Relaxed structures from a DFT study of the aqueous equilibrium [In(H2O)6]³⁺ + C3H6NO3⁻ ⇌ [In(C3H6NO3)(H2O)4]²⁺ + 2 H2O; ligand, in any protonation state: L-serinate

They can include metastable forms and fragments. Learned potentials proposed many of the starting structures.

A dissolved species (3 C, 14 H, 1 In, 1 N and 7 O atoms, charge +2, singlet), relaxed in B3LYP-D4 in a continuum of water:
26
pbc="F F F"
In 0.54 0.894 -0.367
N -1.212 -0.467 -0.662
C -1.747 -0.884 0.661
C -1.3 -2.289 1.061
O 0.087 -2.298 1.413
C -1.387 0.13 1.774
O -0.437 0.973 1.546
O -2.008 0.069 2.837
H -0.981 -1.28 -1.241
H -1.926 0.057 -1.178
H -2.845 -0.913 0.607
H -1.902 -2.608 1.924
H -1.49 -2.98 0.223
O -0.541 2.724 -1.05
O 1.888 -0.744 0.267
O 2.174 2.248 0.238
O 1.305 0.812 -2.45
H 0.342 -3.192 1.688
H -0.058 3.281 -1.686
H -0.821 3.317 -0.331
H 2.373 -1.164 -0.463
H 1.313 -1.453 0.68
H 2.27 3.058 -0.293
H 3.057 1.838 0.274
H 1.031 0.02 -2.947
H 2.276 0.851 -2.525

A dissolved species (3 C, 16 H, 1 In, 1 N and 8 O atoms, charge +2, singlet), relaxed in B3LYP-D4 in a continuum of water:
29
pbc="F F F"
In -0.203 -0.578 -1.832
N -1.03 -0.582 2.783
C -0.906 0.808 2.255
C 0.502 1.344 2.506
O 1.44 0.556 1.772
C -1.214 0.834 0.755
O -1.088 -0.286 0.151
O -1.472 1.929 0.231
H -0.387 -1.223 2.295
H -1.982 -0.951 2.659
H -1.625 1.438 2.795
H 0.532 2.398 2.188
H 0.723 1.291 3.584
O -1.613 -1.711 -2.803
O 1.583 0.44 -0.951
O 1.083 -0.494 -3.685
O 0.863 -2.442 -1.112
O -0.981 1.467 -2.343
H 0.744 -1.047 -4.411
H -2.498 -1.395 -2.566
H 1.571 0.493 0.044
H 0.287 -3.225 -1.064
H -1.237 1.854 -1.458
H -0.813 -0.615 3.789
H 2.433 0.039 -1.196
H -0.32 2.066 -2.73
H 2.328 0.698 2.136
H 2.012 -0.755 -3.564
H 1.266 -2.354 -0.231

A dissolved species (3 C, 16 H, 1 In, 1 N and 8 O atoms, charge +2, singlet), relaxed in B3LYP-D4 in a continuum of water:
29
pbc="F F F"
In -0.563 0.139 -0.821
N 0.028 -1.558 0.566
C -0.048 -1.129 1.978
C 1.276 -0.56 2.483
O 1.667 0.592 1.725
C -1.217 -0.135 2.158
O -1.616 0.103 3.306
O -1.703 0.388 1.095
H -0.652 -2.305 0.396
H 0.947 -1.955 0.347
H -0.271 -1.994 2.621
H 1.155 -0.295 3.544
H 2.052 -1.338 2.401
O -0.534 -1.535 -2.367
O -0.506 1.372 -2.722
O 0.106 2.144 0.052
O -2.728 0.092 -1.424
O 1.752 0.041 -1.125
H 2.456 0.981 2.132
H -0.983 -1.326 -3.204
H 0.365 -1.814 -2.613
H 0.33 1.299 -3.214
H -0.647 2.325 -2.585
H 0.696 2.636 -0.544
H 0.672 1.859 0.809
H -2.955 0.538 -2.259
H -3.313 0.465 -0.743
H 2.108 0.7 -1.744
H 2.129 0.27 -0.249

A dissolved species (3 C, 14 H, 1 In, 1 N and 7 O atoms, charge +2, singlet), relaxed in B3LYP-D4 in a continuum of water:
26
pbc="F F F"
In 0.699 -0.873 0.178
N -1.332 0.003 0.509
C -1.764 0.736 -0.711
C -1.59 2.248 -0.581
O -0.206 2.606 -0.635
C -1.042 0.221 -1.98
O 0.03 -0.48 -1.829
O -1.513 0.526 -3.078
H -1.977 -0.77 0.698
H -1.362 0.608 1.336
H -2.838 0.56 -0.867
H -2.129 2.727 -1.412
H -2.04 2.582 0.369
O 1.727 1.087 0.342
O 2.554 -1.773 -0.62
O 1.447 -1.256 2.231
O -0.028 -2.983 0.19
H -0.123 3.571 -0.587
H 2.006 1.321 1.243
H 1.073 1.787 0.05
H 2.805 -1.448 -1.503
H 3.338 -1.653 -0.056
H 1.047 -2.027 2.673
H 1.354 -0.51 2.851
H -0.784 -3.16 0.777
H 0.647 -3.649 0.413

A dissolved species with 12 outer waters (3 C, 38 H, 1 In, 1 N and 19 O atoms, charge +2, singlet), relaxed in B3LYP-D4 in a continuum of water:
62
pbc="F F F"
In -0.605 -0.311 -0.331
N -2.628 -1.226 0.142
C -2.687 -1.694 1.545
C -2.575 -3.227 1.637
O -1.462 -3.767 0.936
C -1.648 -0.979 2.433
O -0.759 -0.242 1.858
O -1.717 -1.136 3.656
H -2.863 -1.979 -0.511
H -3.318 -0.487 -0.014
H -3.663 -1.435 1.982
H -2.498 -3.502 2.698
H -3.504 -3.663 1.236
O -1.498 1.667 -0.593
O 0.491 -2.197 0.015
O 1.43 0.506 -0.441
O -0.968 -0.598 -2.458
H -1.767 -4.078 0.041
H -1.019 2.251 -1.242
H -1.603 2.197 0.255
H 0.973 -2.577 -0.765
H -0.14 -2.876 0.379
H 1.525 1.502 -0.401
H 2.038 0.154 0.285
H -0.863 -1.533 -2.789
H -0.427 -0.001 -3.063
O -0.015 3.158 -2.267
H -0.332 4.022 -2.571
H 0.688 3.337 -1.595
O 0.856 3.384 2.258
H 1.073 2.537 2.719
H 1.131 4.117 2.859
O 1.27 0.861 3.244
H 0.471 0.432 2.838
H 1.228 0.666 4.192
O -2.319 -4.439 -1.5
H -1.707 -4.033 -2.16
H -2.319 -5.388 -1.699
O 0.504 1.001 -3.94
H 0.412 1.832 -3.42
H 1.373 0.625 -3.683
O -0.629 -3.137 -3.228
H 0.325 -3.216 -2.974
H -0.678 -3.331 -4.176
O 1.846 -2.961 -2.192
H 2.565 -3.61 -2.155
H 2.252 -2.098 -2.464
O 2.986 -0.327 1.503
H 2.495 0.088 2.256
H 3.848 0.115 1.483
O -1.76 3.092 1.61
H -0.828 3.239 1.918
H -2.18 2.57 2.311
O 1.606 5.427 3.943
H 0.871 6.024 4.159
H 2.29 6.009 3.574
O 1.769 3.138 -0.241
H 2.697 3.407 -0.304
H 1.482 3.323 0.696
O 2.62 -0.41 -2.762
H 3.561 -0.181 -2.816
H 2.302 -0.041 -1.904

A dissolved species with 12 outer waters (3 C, 40 H, 1 In, 1 N and 20 O atoms, charge +2, singlet), relaxed in B3LYP-D4 in a continuum of water:
65
pbc="F F F"
In -0.875 0.382 -1.47
N -1.608 0.231 2.929
C -1.426 1.667 2.601
C -0.024 2.141 2.983
O 0.944 1.402 2.246
C -1.691 1.923 1.112
O -1.905 0.886 0.398
O -1.622 3.09 0.69
H -0.94 -0.383 2.426
H -2.57 -0.096 2.668
H -2.155 2.241 3.192
H 0.049 3.216 2.765
H 0.126 1.991 4.065
O -2.446 0.219 -2.827
O 0.954 0.459 -0.227
O 0.634 -0.127 -3.067
O -1.214 -1.712 -0.768
O -0.563 2.587 -1.769
H 0.122 -0.531 -3.814
H -3.197 -0.188 -2.366
H 0.823 0.819 0.695
H -0.917 -2.398 -1.425
H -1.012 2.993 -0.982
H -1.482 0.072 3.953
H 1.463 -0.393 -0.091
H 0.398 2.808 -1.653
H 1.769 1.926 2.108
H 1.251 -0.856 -2.773
H -0.791 -1.9 0.117
O 3.26 2.507 1.34
H 3.032 2.795 0.428
H 3.789 3.224 1.722
O 4.427 -0.031 0.988
H 4.055 0.866 1.158
H 4.924 -0.255 1.789
O 2.065 -2.292 -2.338
H 1.277 -2.863 -2.509
H 2.751 -2.589 -2.956
O -1.261 -1.406 -4.522
H -1.87 -0.818 -3.978
H -1.569 -1.377 -5.44
O -0.052 -1.95 1.622
H -0.165 -2.778 2.113
H 0.885 -1.941 1.32
O -0.424 -3.321 -2.767
H -0.761 -4.222 -2.887
H -0.776 -2.783 -3.519
O -4.189 -0.61 2.169
H -4.562 -1.319 2.714
H -4.154 -0.977 1.251
O 2.141 2.705 -1.241
H 1.879 1.815 -0.913
H 2.486 2.525 -2.145
O 2.367 -1.695 0.327
H 3.187 -1.188 0.551
H 2.454 -2.034 -0.593
O -3.984 -1.498 -0.433
H -4.437 -2.33 -0.636
H -3.028 -1.684 -0.566
O -1.293 -0.121 5.738
H -0.404 -0.418 5.989
H -1.887 -0.789 6.117
O 2.528 1.853 -3.847
H 1.875 1.144 -3.665
H 3.34 1.387 -4.099
